Relaxed structures: amorphous Sb56Ge8S36

A learned potential made each cell by melting and quenching, and DFT then relaxed it at 0 K.

A cell of the glass, with its volume free (8 Ge, 36 S and 56 Sb atoms), relaxed in r2SCAN+rVV10:
100
Lattice="14.3357 0 0 0 14.3357 0 0 0 14.3357" pbc="T T T"
S 3.548 10.77 0.032
S 13.022 13.208 0.046
S 3.97 0.674 0.577
Sb 10.015 12.126 0.68
Sb 8.429 5.945 0.82
Ge 13.912 11.242 0.977
S 3.804 7.062 1.082
S 7.55 0.622 1.281
Sb 7.374 11.194 1.331
Sb 11.41 2.549 1.362
Sb 3.099 2.889 1.389
Sb 0.171 7.893 1.661
Sb 11.628 7.914 1.738
Sb 13.854 0.312 1.858
Sb 0.694 5.108 2.005
S 1.27 12.815 1.976
Sb 5.44 0.914 2.549
S 5.283 3.426 2.454
Sb 9.145 3.757 2.672
Sb 11.811 10.58 2.838
Sb 5.035 8.368 2.857
Sb 7.489 6.932 3.339
Sb 10.277 14.297 3.278
S 4.136 12 3.416
S 2.259 1.754 3.46
Sb 13.015 3.747 3.568
Sb 8.763 9.932 3.642
S 12.614 13.65 3.817
Sb 10.915 5.647 4.046
S 1.037 10.181 4.405
Sb 1.894 12.434 4.373
Sb 2.933 7.327 4.587
Ge 9.094 12.349 4.689
S 7.112 13.475 4.721
Ge 1.745 3.654 4.758
Ge 5.599 11.848 5.123
S 6.566 9.859 5.189
Sb 4.157 4.849 5.408
Sb 13.1 10.714 5.421
Sb 9.982 1.922 5.545
Sb 7.346 4.951 5.469
S 12.508 8.363 5.743
Sb 12.824 1.768 5.918
S 0.365 5.91 6.103
S 3.331 8.649 6.578
S 1.513 2.45 6.721
Sb 10.024 5.11 6.731
Sb 3.607 0.22 6.786
S 5.387 1.971 6.955
Sb 9.645 8.015 6.988
Sb 10.309 11.854 7.023
S 4.693 12.291 7.091
Sb 6.914 7.129 7.381
Sb 14.224 7.926 7.511
S 12.59 3.429 7.697
S 3.636 5.205 7.817
Sb 10.395 0.273 7.908
Sb 0.582 4.328 8.028
Sb 7.571 14.09 8.032
Ge 4.107 7.457 8.428
S 1.59 11.159 8.451
S 13.698 13.977 8.639
Sb 8.017 11.291 8.677
S 12.714 6.63 9.029
S 3.163 0.082 9.195
Sb 5.351 2.668 9.31
Sb 7.155 4.998 9.33
Ge 10.954 8.01 9.392
Ge 1.3 13.15 9.369
S 2.027 7.729 9.787
Sb 12.145 10.376 9.769
S 7.127 1.103 10.073
S 0.621 2.479 10.319
Sb 9.61 4.281 10.643
Sb 2.083 9.986 10.604
S 4.542 10.468 10.753
Sb 13.463 0.572 10.949
Sb 9.718 11.363 11.018
S 10.49 13.715 11.071
Sb 5.677 6.369 11.364
Sb 7.628 8.481 11.368
S 0.929 13.294 11.582
Sb 0.358 5.58 11.699
Sb 10.057 6.963 11.716
Sb 2.343 2.35 12.038
S 2.69 4.773 12.134
Sb 13.225 10.108 12.538
Sb 4.237 12.225 12.492
S 8.393 3.391 12.597
S 6.682 12.381 12.75
Sb 6.979 0.521 13.15
Sb 0.763 8.005 13.195
Sb 9.852 0.181 13.312
Sb 4.21 8.539 13.475
Sb 6.412 4.578 13.558
Sb 10.692 9.462 13.727
S 0.553 2.118 13.787
S 11.858 4.259 13.966
Ge 14.102 4.299 13.952
Sb 7.081 8.693 14.186

A cell of the glass, with its volume free (8 Ge, 36 S and 56 Sb atoms), relaxed in r2SCAN+rVV10:
100
Lattice="14.3467 0 0 0 14.3467 0 0 0 14.3467" pbc="T T T"
Sb 3.21 13.247 0.014
Sb 12.866 2.475 0.063
S 2.93 4.885 0.196
S 0.527 7.018 0.364
Sb 12.502 7.944 0.43
S 9.836 9.427 0.764
Sb 10.104 2.57 0.937
Sb 5.866 5.535 0.853
S 3.061 10.952 0.92
Sb 6.837 12.004 0.897
S 5.722 14.234 1.112
Ge 12.792 0.021 1.204
S 6.164 3.138 1.236
Ge 0.882 10.882 1.56
Sb 8.64 5.933 1.895
S 6.608 9.065 1.98
Sb 10.192 11.593 1.99
S 2.328 14.287 2.079
Sb 2.314 3.465 2.197
Sb 13.772 3.748 2.442
Ge 0.383 13.199 2.351
Ge 8.712 8.488 2.531
Ge 0.792 7.358 2.578
S 11.496 0.561 3.023
S 12.368 11.021 3.002
S 4.945 6.306 3.097
S 1.22 9.475 3.3
S 8.215 0.592 3.467
Sb 5.319 2.981 3.542
Sb 12.649 6.835 3.472
Sb 5.8 0.081 3.587
Sb 10.05 4.147 3.568
Sb 6.454 11.007 3.574
Sb 2.665 5.802 3.827
Sb 13.048 1.815 4.514
Sb 9.228 9.936 4.777
Sb 12.129 9.384 4.903
Sb 0.003 13.606 4.949
Sb 7.842 3.008 5.013
Sb 9.676 13.536 5.088
Sb 4.355 9.782 5.187
Sb 2.607 0.409 5.464
S 14.006 5.996 5.462
S 1.455 2.651 5.569
S 7.547 5.44 6.018
S 3.212 11.812 5.989
S 7.763 12.55 6.308
Sb 12.158 4.96 6.675
Sb 10.164 1.606 6.791
S 4.696 3.348 6.828
S 10.941 7.151 6.926
Sb 7.875 8.474 6.967
Sb 6.365 0.092 7.063
Sb 2.415 4.313 7.126
S 5.896 10.013 7.113
Sb 11.402 11.974 7.311
Ge 5.883 5.167 7.411
S 4.42 6.866 7.623
S 0.234 9.328 7.608
S 2.548 0.039 7.907
Sb 14.21 11.727 8.146
Sb 4.28 12.565 8.157
Sb 12.738 1.132 8.25
S 13.521 5.095 8.714
Sb 9.788 9.995 8.667
Sb 8.548 0.586 8.922
Sb 11.807 8 9.104
Sb 9.916 4.337 9.303
Sb 1.747 8.513 9.351
Sb 1.8 2.768 9.537
S 6.457 5.056 9.572
Sb 11.44 13.47 9.86
Sb 4.504 1.809 10.074
Sb 4.851 6.904 10.077
S 6.39 8.827 10.067
Sb 12.485 3.293 10.197
S 13.431 11.972 10.465
S 2.275 10.5 10.656
Sb 9.842 6.781 10.858
Sb 8.158 2.831 10.983
S 3.703 13.988 11.036
S 1.902 4.686 11.109
S 0.245 7.735 11.144
Sb 1.282 0.129 11.446
Sb 7.49 12.818 11.403
Sb 9.453 10.731 11.457
Sb 10.435 1.668 12.149
S 4.927 2.952 12.203
Sb 7.401 8.841 12.342
Sb 11.845 5.938 12.728
Sb 1.74 9.003 12.692
Ge 2.857 3.524 12.757
S 7.847 4.878 12.837
Sb 5.594 11.121 12.796
S 0.919 12.915 13.313
S 1.695 1.725 13.367
Sb 13.729 10.377 13.711
Sb 8.837 14.25 13.671
Ge 9.733 4.883 14.011
Sb 11.319 12.722 13.955

A cell of the glass, with its volume free (8 Ge, 36 S and 56 Sb atoms), relaxed in r2SCAN+rVV10:
100
Lattice="14.2796 0 0 0 14.2796 0 0 0 14.2796" pbc="T T T"
Ge 11.259 0.328 0.154
Sb 13.549 9.906 0.202
Sb 4.112 0.3 0.426
S 6.733 2.605 0.903
Sb 8.01 5.489 0.929
Sb 9.911 7.672 1.144
S 12.78 13.225 1.146
S 0.323 2.412 1.238
Sb 2.592 12.24 1.169
Sb 6.813 14.158 1.382
S 10.831 2.092 1.538
Sb 3.693 5.126 1.514
S 6.351 11.528 1.504
S 12.348 5.207 1.803
Sb 5.758 7.142 1.805
S 9.894 12.171 2.048
Ge 12.744 3.047 2.256
Ge 5.329 3.236 2.511
Sb 2.751 9.237 2.633
Ge 8.052 11.057 2.83
Sb 12.975 8.878 2.895
Sb 3.404 1.45 2.989
S 8.804 4.733 3.139
Ge 13.489 6.223 3.509
Sb 8.657 8.592 3.584
Sb 1.266 13.05 3.589
Sb 9.153 14.052 3.589
Sb 1.425 4.647 4.277
Sb 4.908 10.159 4.324
S 13.212 2.607 4.385
Sb 0.738 10.332 4.378
Sb 5.174 13.986 4.385
Sb 6.733 4.349 4.53
Sb 11.005 9.973 4.615
Sb 2.577 7.216 4.716
S 8 12.228 4.796
S 11.087 14.19 5.115
Sb 10.802 2.361 5.154
S 7.575 2.255 5.623
Sb 3.256 12.268 5.64
Sb 11.969 5.751 5.655
Sb 5.131 7.607 5.866
Ge 5.504 1.495 6.325
Sb 3.888 3.636 6.334
S 0.138 13.338 6.529
Sb 0.241 5.132 6.921
Sb 11.469 8.255 6.941
Sb 0.925 7.96 6.969
S 9.092 7.534 7.138
Sb 7.875 9.7 7.067
Sb 0.907 1.187 7.486
S 11.369 2.339 7.527
S 5.947 12.224 7.642
Sb 3.558 8.649 8.091
S 9.72 10.949 8.147
Sb 12.319 13.223 8.052
Sb 5.792 4.565 8.261
S 2.957 0.215 8.471
S 8.435 0.219 8.515
Sb 10.613 4.481 8.562
Sb 1.307 11.293 8.673
Sb 5.773 0.257 8.752
S 13.155 11.061 8.788
S 6.782 8.94 9.137
S 13.635 0.651 9.408
Ge 8.893 12.499 9.517
Sb 2.468 3.324 9.733
Sb 5.405 10.959 9.749
S 8.749 3.69 9.89
Sb 4.695 6.652 9.906
S 4.976 2.972 9.981
Sb 13.048 4.061 10.132
S 13.424 6.521 10.191
Sb 9.856 1.406 10.412
S 1.685 9.492 10.399
S 10.73 13.045 10.603
Sb 1.53 13.497 10.622
S 7.361 11.941 11.019
S 11.794 9.518 11.18
Sb 8.911 7.924 11.252
Sb 2.545 5.635 11.48
S 3.609 12.576 11.744
Ge 12.365 7.508 11.908
Sb 6.777 6.068 12.008
S 8.295 1.331 12.286
S 0.05 12.049 12.281
Sb 2.138 2.117 12.396
S 10.537 6.339 12.446
Sb 2.582 10.483 12.546
S 12.363 1.073 12.585
S 5.08 9.863 12.575
Sb 11.933 3.525 12.754
Sb 4.313 3.988 13.09
Sb 11.108 10.815 13.165
Sb 4.751 7.58 13.417
S 13.868 7.656 13.567
Sb 8.843 13.564 13.56
Sb 0.398 4.093 13.674
Sb 8.56 9.491 13.685
Sb 0.487 13.741 14.023

A cell of the glass, with its volume free (8 Ge, 36 S and 56 Sb atoms), relaxed in r2SCAN+rVV10:
100
Lattice="14.1487 0 0 0 14.1487 0 0 0 14.1487" pbc="T T T"
S 9.766 6.958 0.188
S 11.003 13.538 0.332
Sb 13.087 4.659 0.364
S 0.483 0.335 0.749
S 3.101 4.872 0.685
Sb 2.038 10.527 0.809
Sb 7.326 7.466 1.001
Sb 12.483 10.382 1.145
Sb 5.229 3.967 1.489
Sb 9.652 11.023 1.472
S 6.05 11.141 1.632
Ge 12.387 0.796 1.742
Ge 11.18 6.088 1.745
Sb 4.007 12.494 1.829
Sb 4.442 7.921 2.241
Sb 1.656 4.034 2.498
Sb 7.846 2.097 3.005
S 9.788 4.676 2.958
Sb 1.597 7.817 3.066
S 13.3 13.1 3.091
Sb 2.738 1.456 3.342
Sb 12.118 8.183 3.303
S 9.978 0.856 3.52
Sb 9.257 8.809 3.451
S 6.276 0.238 3.559
Sb 5.485 5.736 3.785
Sb 9.435 12.631 3.838
Sb 12.996 3.628 4.26
Ge 3.73 11.243 4.284
Sb 5.668 9.361 4.369
Sb 2.766 5.555 4.71
Sb 1.293 10.193 4.716
Sb 0.203 1.193 4.834
Sb 12.071 11.873 4.787
Sb 9.589 5.587 5.226
S 3.842 2.468 5.312
S 7.493 3.003 5.273
S 11.856 6.577 5.32
Sb 5.871 1.113 5.817
S 4.192 12.897 5.848
Sb 9.665 9.914 6.12
Sb 7.641 11.974 6.222
Sb 11.063 3.171 6.325
Sb 11.749 0.15 6.478
Sb 1.67 8.119 6.736
Sb 0.48 4.416 6.832
Sb 4.564 8.365 6.801
Sb 1.368 1.717 7.458
Sb 6.242 6.085 7.452
S 8.349 8.396 7.476
S 1.441 12.513 7.484
Sb 9.332 13.624 7.921
S 12.683 8.447 8.017
Sb 10.978 6.633 8.081
Ge 3.617 12.507 8.064
S 2.239 5.755 8.339
Sb 4.711 3.878 8.604
Sb 12.431 4.198 8.675
Sb 10.971 11.422 8.747
S 6.939 11.396 8.803
Sb 13.128 0.918 8.896
S 8.988 4.371 9.024
S 1.684 9.225 9.069
Sb 7.316 2.529 9.206
Sb 4.752 10.315 9.346
Sb 3.992 0.677 9.581
Sb 0.21 12.57 9.618
Sb 8.749 9.655 9.747
Ge 13.892 8.547 9.885
Sb 6.311 7.079 10.192
Ge 1.671 5.448 10.429
S 1.401 3.264 10.465
S 10.455 7.41 10.459
S 6.042 13.874 10.755
S 13.776 6.437 10.945
Sb 8.718 5.718 11.114
S 9.687 0.322 11.27
Sb 4.928 4.807 11.407
Sb 11.255 12.513 11.43
S 13.348 9.961 11.485
Sb 2.04 13.832 11.567
S 7.384 2.87 11.665
S 3.055 6.463 11.754
Sb 4.326 11.642 12.044
S 12.795 1.671 12.136
S 9.712 10.768 12.147
Sb 11.417 3.702 12.342
Ge 6.106 1.169 12.496
Sb 0.958 2.287 12.779
S 3.042 9.691 12.904
Sb 11.732 8.671 13.037
S 6.937 8.708 13.064
S 4.198 1.673 13.308
Ge 9.556 0.76 13.45
Sb 0.054 7.105 13.464
Sb 6.953 11.19 13.461
Sb 0.212 12.384 13.658
S 7.439 0.265 14.142
S 9.909 2.845 14.135
S 6.694 5.289 14.145

A cell of the glass, with its volume free (8 Ge, 36 S and 56 Sb atoms), relaxed in r2SCAN+rVV10:
100
Lattice="14.1884 0 0 0 14.1884 0 0 0 14.1884" pbc="T T T"
S 3.48 6.312 0.148
Sb 9.995 6.703 0.245
S 8.021 9.878 0.257
Sb 13.624 12.27 0.374
S 10.147 12.881 0.505
Sb 7.397 5.418 0.677
Sb 11.202 4.13 0.786
Sb 5.843 10.903 0.925
Ge 8.108 13.585 1.082
Sb 1.814 10.863 1.156
Sb 13.899 4.846 1.528
Sb 11.798 10.409 1.664
S 8.581 1.434 1.79
Sb 10.979 0.545 2.042
S 3.423 14.007 1.973
Sb 4.325 5.673 2.294
S 3.118 3.457 2.439
Sb 0.001 8.963 2.442
S 13.755 13.682 2.505
S 5.153 9.149 2.57
S 7.024 12.327 2.599
Sb 4.85 1.68 2.734
Sb 10.336 7.873 2.915
Sb 0.193 2.591 3.449
S 2.3 6.448 3.542
S 8.08 7.029 3.668
Sb 12.642 6.2 3.811
Sb 10.643 4.177 3.884
Ge 11.476 11.631 4.133
S 10.246 13.512 4.054
Sb 6.885 9.121 4.337
S 2.406 11.583 4.347
S 12.103 2.223 4.4
Sb 0.638 13.329 4.733
S 7.478 1.922 4.906
S 3.994 1.154 5.015
Sb 7.068 4.41 5.062
Sb 2.881 4.717 5.281
Sb 3.143 8.374 5.523
S 0.574 3.898 5.578
S 10.017 10.608 5.582
S 13.212 11.736 5.625
S 5.512 7.631 5.77
Sb 10.811 8.319 6.227
S 5.501 11.524 6.186
Ge 5.743 1.701 6.332
Sb 13.701 8.036 6.444
Ge 3.296 11.711 6.387
Sb 9.496 5.15 6.522
Sb 8.168 12.939 6.9
S 2.568 6.508 7.007
Sb 9.803 2.35 7.132
S 5.683 3.881 7.104
Sb 13.659 1.015 7.459
S 2.625 13.48 7.485
S 2.861 9.9 7.663
S 10.396 13.707 7.711
Sb 12.833 5.57 7.779
Sb 2.105 2.164 8.159
Ge 5.479 10.25 8.259
Sb 6.212 0.285 8.5
S 8.09 11.044 8.509
Sb 7.889 6.709 8.607
Sb 11.732 11.781 8.566
Sb 11.911 2.752 9.025
Sb 7.776 2.628 9.146
Sb 10.016 8.542 9.096
S 13.638 13.324 9.067
Sb 0.929 4.63 9.36
Sb 14.159 8.68 9.372
Sb 4.78 7.426 9.612
S 4.891 11.77 9.998
Sb 2.624 12.778 10.064
Sb 12.058 6.941 10.343
S 2.769 1.14 10.357
Ge 11.07 0.655 10.61
Sb 1.975 7.051 10.598
Sb 8.04 12.126 10.836
S 8.891 1.269 10.94
Sb 5.249 4.943 11.103
Sb 8.003 5.698 11.303
Sb 10.915 12.232 11.291
Sb 14.173 10.749 11.531
Sb 0.212 1.23 11.809
Sb 5.216 8.98 12.049
Sb 8.088 9.354 12.008
Sb 11.685 3.989 12.056
Sb 0.375 4.116 12.125
Sb 6.206 1.494 12.305
S 11.898 1.485 12.672
Sb 11.916 9.418 12.679
S 3.245 12.849 12.764
Sb 1.847 9.093 13.032
Sb 8.378 3.324 13.11
Ge 5.509 6.547 13.204
S 6.816 13.515 13.429
S 4.339 2.258 13.722
Ge 3.052 0.427 14.033
Sb 13.784 7.62 14.069
S 0.954 1.205 14.166

A cell of the glass, with its volume free (8 Ge, 36 S and 56 Sb atoms), relaxed in r2SCAN+rVV10:
100
Lattice="14.2148 0 0 0 14.2148 0 0 0 14.2148" pbc="T T T"
Sb 13.495 1.065 0.106
Sb 11.433 3.219 0.306
Sb 9.027 8.861 0.527
Sb 6.766 11.146 0.628
Sb 10.539 6.371 0.706
Ge 5.658 13.625 0.678
Sb 12.076 11.559 0.827
S 9.634 13.55 0.765
Sb 1.428 8.533 1.304
Sb 3.057 2.179 1.401
Sb 3.952 5.001 1.357
Sb 3.174 13.08 1.674
Sb 3.663 10.22 2.269
S 6.596 0.58 2.357
Sb 7.878 5.909 2.505
S 9.816 10.049 2.553
Sb 8.558 12.316 2.622
Sb 0.463 1.633 2.708
Sb 13.451 9.768 2.694
S 9.284 3.168 2.983
Sb 13.277 4.23 2.966
Sb 11.928 6.975 3.076
Sb 6.408 8.434 3.109
Sb 0.311 12.724 3.3
Ge 5.6 5.001 3.514
S 11.547 0.551 3.735
Sb 4.679 0.004 3.878
S 2.555 6.958 3.902
Sb 11.128 2.927 4.489
S 5.828 2.987 4.46
S 5.901 12.155 4.522
Sb 9.63 6.372 4.736
Ge 2.777 10.468 4.837
Sb 2.592 3.58 5.118
Sb 4.757 7.004 5.112
S 2.032 12.564 5.113
Sb 0.986 8.456 5.191
Sb 8.417 8.967 5.165
S 11.138 11.574 5.344
Sb 12.742 13.49 5.504
Sb 0.056 4.748 5.629
Sb 7.919 3.287 5.738
Sb 8.638 0.439 6.033
S 11.721 8.067 6.527
S 4.048 10.307 6.748
Ge 5.531 12.012 6.721
Sb 1.589 1.475 6.824
S 13.673 2.752 6.998
Ge 11.81 10.253 7.048
S 14.006 10.782 7.146
S 7.489 7.648 7.159
Sb 3.56 5.051 7.447
Sb 1.406 6.936 7.638
S 4.851 13.984 7.601
S 6.447 3.068 7.825
S 7.39 11.326 7.753
Ge 6.848 0.896 7.912
Sb 10.816 0.851 7.878
S 11.004 5.046 7.858
Sb 10.57 7.538 8.72
Sb 6.381 9.216 8.724
S 10.644 10.385 8.865
S 2.266 12.339 9.011
Sb 2.168 3.032 9.266
Sb 2.84 8.523 9.455
Sb 0.574 10.663 9.531
Sb 11.034 3.27 9.559
Sb 13.813 5.687 9.659
S 5.972 6.102 9.98
Sb 9.636 13.416 10.002
Ge 1.854 0.123 10.056
S 7.533 0.675 10.101
S 12.649 7.789 10.067
S 13.83 0.427 10.166
S 4.411 2.827 10.391
Sb 8.413 3.658 10.714
S 7.912 9.096 10.752
Sb 12.786 12.543 10.877
Sb 4.968 0.015 11.066
S 5.724 11.833 11.298
Sb 1.716 6.824 11.376
Ge 7.395 7.033 11.429
S 9.317 5.902 11.53
Sb 4.398 4.973 11.587
S 10.702 0.523 11.857
S 2.683 13.694 12.222
S 3.215 9.464 12.262
Sb 13.009 4.895 12.694
Sb 0.775 9.414 12.856
Sb 10.763 10.211 12.895
Sb 8.693 12.346 13.021
Sb 9.173 2.14 13.078
Sb 1.608 2.425 13.112
Sb 4.086 11.553 13.066
S 5.808 0.952 13.214
S 6.374 7.064 13.437
Sb 0.017 12.335 13.353
S 12.586 7.093 13.675
Sb 6.302 4.573 13.832
S 0.883 4.654 13.955
